Relaxed surfaces of WRu3 (P63/mmc)

Miller indices refer to the conventional cell with roughly a = 5.5 Å, c = 4.4 Å. A slab's termination, or an adsorbate's site, needn't be the most stable one. Unless it was free, the lattice is the bulk crystal's, which may come from another functional.

A (0001) slab (12 Ru and 4 W atoms), relaxed in r2SCAN:
16
Lattice="5.4681 0 0 -2.7341 4.7355 0 0 0 21.2473" pbc="T T F"
Ru 1.368 0.79 7.421
Ru 4.1 0.79 7.421
Ru 2.734 3.155 7.421
W 0 3.157 7.532
Ru 0 1.594 9.519
W 2.734 1.579 9.453
Ru -1.353 3.938 9.519
Ru 1.353 3.938 9.519
Ru 1.381 0.797 11.728
Ru 4.087 0.797 11.728
Ru 2.734 3.141 11.728
W 0 3.157 11.795
W 2.734 1.579 13.715
Ru 0 1.58 13.826
Ru -1.366 3.945 13.826
Ru 1.366 3.945 13.826

A (0001) slab with H2O added as an adsorbate (2 H, 1 O, 36 Ru and 12 W atoms), relaxed in r2SCAN with the first 24 atoms held:
51
Lattice="0 9.4711 0 -8.2022 4.7355 0 0 0 21.2473" pbc="T T F"
Ru -1.368 0.79 6.171
Ru -2.734 3.155 6.171
Ru -6.834 5.526 6.171
Ru -4.102 5.526 6.171
Ru -1.366 5.526 6.171
Ru -5.468 7.891 6.171
Ru 0 7.891 6.171
Ru -6.837 10.261 6.171
Ru -4.1 10.261 6.171
W -5.468 3.157 6.282
W 0 3.157 6.282
W -2.734 7.893 6.282
W -2.734 1.579 8.203
W -5.468 6.314 8.203
W 0 6.314 8.203
Ru 0 1.594 8.269
Ru -6.821 3.938 8.269
Ru -4.115 3.938 8.269
Ru -1.353 3.938 8.269
Ru -2.734 6.33 8.269
Ru -6.849 8.674 8.269
Ru -4.087 8.674 8.269
Ru -1.381 8.674 8.269
Ru -5.468 11.066 8.269
Ru -1.382 0.798 10.474
Ru -2.734 3.139 10.474
W -5.467 3.157 10.531
W 0 3.158 10.531
Ru -6.816 5.536 10.492
Ru -4.119 5.535 10.49
Ru -1.354 5.534 10.477
Ru -5.468 7.872 10.49
W -2.735 7.892 10.533
Ru 0 7.875 10.474
Ru -6.851 10.269 10.474
Ru -4.086 10.266 10.477
W -2.732 1.581 12.473
W -5.468 6.314 12.52
W -8.199 11.049 12.473
Ru -0.022 1.578 12.569
Ru -4.091 3.927 12.568
Ru -1.362 3.94 12.577
Ru -2.712 6.31 12.568
Ru -6.846 8.7 12.567
Ru -4.094 8.701 12.568
Ru -1.368 8.681 12.574
Ru -5.47 11.057 12.577
Ru -6.846 13.399 12.569
O -5.475 6.311 14.823
H -5.522 5.375 15.076
H -6.328 6.702 15.072

A (0001) slab with H2O added as an adsorbate (2 H, 1 O, 36 Ru and 12 W atoms), relaxed in r2SCAN with the first 24 atoms held:
51
Lattice="0 9.4711 0 -8.2022 4.7355 0 0 0 21.2473" pbc="T T F"
Ru -1.368 0.79 6.171
Ru -2.734 3.155 6.171
Ru -6.834 5.526 6.171
Ru -4.102 5.526 6.171
Ru -1.366 5.526 6.171
Ru -5.468 7.891 6.171
Ru 0 7.891 6.171
Ru -6.837 10.261 6.171
Ru -4.1 10.261 6.171
W -5.468 3.157 6.282
W 0 3.157 6.282
W -2.734 7.893 6.282
W -2.734 1.579 8.203
W -5.468 6.314 8.203
W 0 6.314 8.203
Ru 0 1.594 8.269
Ru -6.821 3.938 8.269
Ru -4.115 3.938 8.269
Ru -1.353 3.938 8.269
Ru -2.734 6.33 8.269
Ru -6.849 8.674 8.269
Ru -4.087 8.674 8.269
Ru -1.381 8.674 8.269
Ru -5.468 11.066 8.269
Ru -1.378 0.798 10.477
Ru -2.741 3.149 10.482
W -0.001 3.16 10.54
Ru -6.82 5.535 10.474
Ru -4.112 5.526 10.48
Ru -1.354 5.533 10.478
Ru -5.467 7.879 10.478
W -2.732 7.891 10.54
Ru -6.848 10.268 10.482
Ru -4.086 10.268 10.473
Ru -8.201 12.614 10.482
W -5.458 3.163 10.561
W -5.473 6.322 12.46
W -8.201 11.048 12.471
W -2.726 11.041 12.458
Ru -1.348 3.945 12.577
Ru -4.094 3.957 12.63
Ru -8.2 6.313 12.582
Ru -2.724 6.327 12.575
Ru -6.835 8.675 12.585
Ru -4.1 8.69 12.581
Ru -1.374 8.689 12.584
Ru -5.489 11.037 12.574
Ru -6.858 13.405 12.573
O -4.221 3.909 14.954
H -4.942 3.283 15.119
H -3.413 3.45 15.221

A (0001) slab with NH3 added as an adsorbate (3 H, 1 N, 36 Ru and 12 W atoms), relaxed in r2SCAN with the first 24 atoms held:
52
Lattice="0 9.4711 0 -8.2022 4.7355 0 0 0 21.2473" pbc="T T F"
Ru -1.368 0.79 6.171
Ru -2.734 3.155 6.171
Ru -6.834 5.526 6.171
Ru -4.102 5.526 6.171
Ru -1.366 5.526 6.171
Ru -5.468 7.891 6.171
Ru 0 7.891 6.171
Ru -6.837 10.261 6.171
Ru -4.1 10.261 6.171
W -5.468 3.157 6.282
W 0 3.157 6.282
W -2.734 7.893 6.282
W -2.734 1.579 8.203
W -5.468 6.314 8.203
W 0 6.314 8.203
Ru 0 1.594 8.269
Ru -6.821 3.938 8.269
Ru -4.115 3.938 8.269
Ru -1.353 3.938 8.269
Ru -2.734 6.33 8.269
Ru -6.849 8.674 8.269
Ru -4.087 8.674 8.269
Ru -1.381 8.674 8.269
Ru -5.468 11.066 8.269
Ru -1.386 0.8 10.493
Ru -2.734 3.135 10.493
W -5.468 3.157 10.528
W 0.001 3.157 10.528
Ru -6.821 5.534 10.474
Ru -4.116 5.532 10.474
Ru -1.351 5.532 10.474
Ru -5.466 7.875 10.474
W -2.734 7.892 10.528
Ru -0.001 7.875 10.474
Ru -6.849 10.27 10.474
Ru -4.081 10.271 10.493
W -2.733 1.578 12.54
W -5.467 6.314 12.475
W 0.001 6.314 12.475
Ru -6.829 3.943 12.577
Ru -4.111 3.969 12.565
Ru -1.355 3.969 12.565
Ru -8.176 6.311 12.565
Ru -2.733 6.32 12.577
Ru -6.84 8.678 12.577
Ru -4.115 8.66 12.565
Ru -1.351 8.66 12.565
Ru -5.493 11.047 12.565
N -2.731 1.577 14.827
H -3.555 2.052 15.184
H -1.907 2.053 15.183
H -2.732 10.096 15.183

A (0001) slab with NH3 added as an adsorbate (3 H, 1 N, 36 Ru and 12 W atoms), relaxed in r2SCAN with the first 24 atoms held:
52
Lattice="0 9.4711 0 -8.2022 4.7355 0 0 0 21.2473" pbc="T T F"
Ru -1.368 0.79 6.171
Ru -2.734 3.155 6.171
Ru -6.834 5.526 6.171
Ru -4.102 5.526 6.171
Ru -1.366 5.526 6.171
Ru -5.468 7.891 6.171
Ru 0 7.891 6.171
Ru -6.837 10.261 6.171
Ru -4.1 10.261 6.171
W -5.468 3.157 6.282
W 0 3.157 6.282
W -2.734 7.893 6.282
W -2.734 1.579 8.203
W -5.468 6.314 8.203
W 0 6.314 8.203
Ru 0 1.594 8.269
Ru -6.821 3.938 8.269
Ru -4.115 3.938 8.269
Ru -1.353 3.938 8.269
Ru -2.734 6.33 8.269
Ru -6.849 8.674 8.269
Ru -4.087 8.674 8.269
Ru -1.381 8.674 8.269
Ru -5.468 11.066 8.269
Ru -2.735 3.143 10.48
W -5.466 3.155 10.541
Ru -6.822 5.532 10.473
Ru -4.112 5.532 10.475
Ru -1.355 5.532 10.473
Ru -5.477 7.886 10.476
W -2.734 7.895 10.541
Ru 0.001 7.88 10.475
Ru -6.845 10.256 10.476
Ru -4.09 10.267 10.478
Ru -1.38 10.266 10.48
W -8.19 7.9 10.567
W -5.46 6.306 12.455
W -0.003 6.325 12.455
W -2.739 11.047 12.469
Ru -0.026 1.565 12.572
Ru -6.834 3.949 12.584
Ru -1.392 3.931 12.572
Ru -4.112 3.952 12.588
Ru -2.731 6.314 12.584
Ru -4.08 8.681 12.578
Ru -1.367 8.67 12.588
Ru -5.458 11.068 12.578
Ru -6.825 8.688 12.663
N -6.952 8.614 14.896
H -6.965 7.659 15.236
H -7.785 9.081 15.236
H -6.141 9.083 15.286
